Relaxed surfaces of W3C5Be4 (P-6m2)

Miller indices refer to the conventional cell with roughly a = 3.0 Å, c = 13.2 Å. A slab's termination, or an adsorbate's site, needn't be the most stable one. Unless it was free, the lattice is the bulk crystal's, which may come from another functional.

A (0001) slab (4 Be, 5 C and 3 W atoms), relaxed in r2SCAN with the first 4 atoms held:
12
Lattice="2.9749 0 0 -1.4875 2.5764 0 0 0 26.6638" pbc="T T F"
Be 1.487 0.859 11.288
Be 0 1.718 12.598
C 1.487 0.859 13.151
W 0 0 14.551
Be 1.487 0.859 7.46
C 0 1.718 7.911
W 0 0 9.33
C 0 1.718 10.727
C 1.487 0.859 15.941
W 0 0 17.342
C 1.487 0.859 18.762
Be 0 1.718 19.21
